Relaxed crystal structures

SrEuTi2O5 (P4/mmm), relaxed in r2SCAN:
{"group": "P4/mmm", "cell": {"a": 3.921, "c": 7.481}, "sites": [["Sr", "1a", 0, 0, 0], ["Eu", "1b", 0, 0, 0.5], ["Ti", "2h", 0.5, 0.5, 0.2625], ["O", "1c", 0.5, 0.5, 0], ["O", "4i", 0, 0.5, 0.2747]]}

Sr2TiNbO6 (I4/m), relaxed in r2SCAN:
{"group": "I4/m", "cell": {"a": 5.605, "c": 7.967}, "sites": [["Sr", "4d", 0, 0.5, 0.25], ["Ti", "2a", 0, 0, 0], ["Nb", "2b", 0, 0, 0.5], ["O", "4e", 0, 0, 0.2485], ["O", "8h", 0.2248, 0.2722, 0]]}
